Relaxed crystal structures

Sc3B2 (P-6m2), relaxed in r2SCAN:
{"group": "P-6m2", "cell": {"a": 3.185, "c": 9.012}, "sites": [["Sc", "2g", 0, 0, 0.1918], ["Sc", "1d", "1/3", "2/3", 0.5], ["B", "1c", "1/3", "2/3", 0], ["B", "1e", "2/3", "1/3", 0]]}

Y3B2 (P-6m2), relaxed in r2SCAN:
{"group": "P-6m2", "cell": {"a": 3.395, "c": 10.043}, "sites": [["Y", "2g", 0, 0, 0.1858], ["Y", "1d", "1/3", "2/3", 0.5], ["B", "1c", "1/3", "2/3", 0], ["B", "1e", "2/3", "1/3", 0]]}

ScB (R-3m), relaxed in r2SCAN:
{"group": "R-3m", "cell": {"a": 3.173, "c": 18.982}, "sites": [["Sc", "6c", 0, 0, 0.0908], ["B", "6c", 0, 0, 0.332]]}

Al2B (P-3m1), relaxed in r2SCAN:
{"group": "P-3m1", "cell": {"a": 2.939, "c": 10.078}, "sites": [["Al", "2c", 0, 0, 0.1662], ["Al", "2d", "1/3", "2/3", 0.3882], ["B", "2d", "1/3", "2/3", -0.0044]]}

GaAlB (P-3m1), relaxed in r2SCAN:
{"group": "P-3m1", "cell": {"a": 3.006, "c": 9.725}, "sites": [["Al", "2c", 0, 0, 0.1699], ["Ga", "2d", "1/3", "2/3", 0.3893], ["B", "2d", "1/3", "2/3", -0.0076]]}
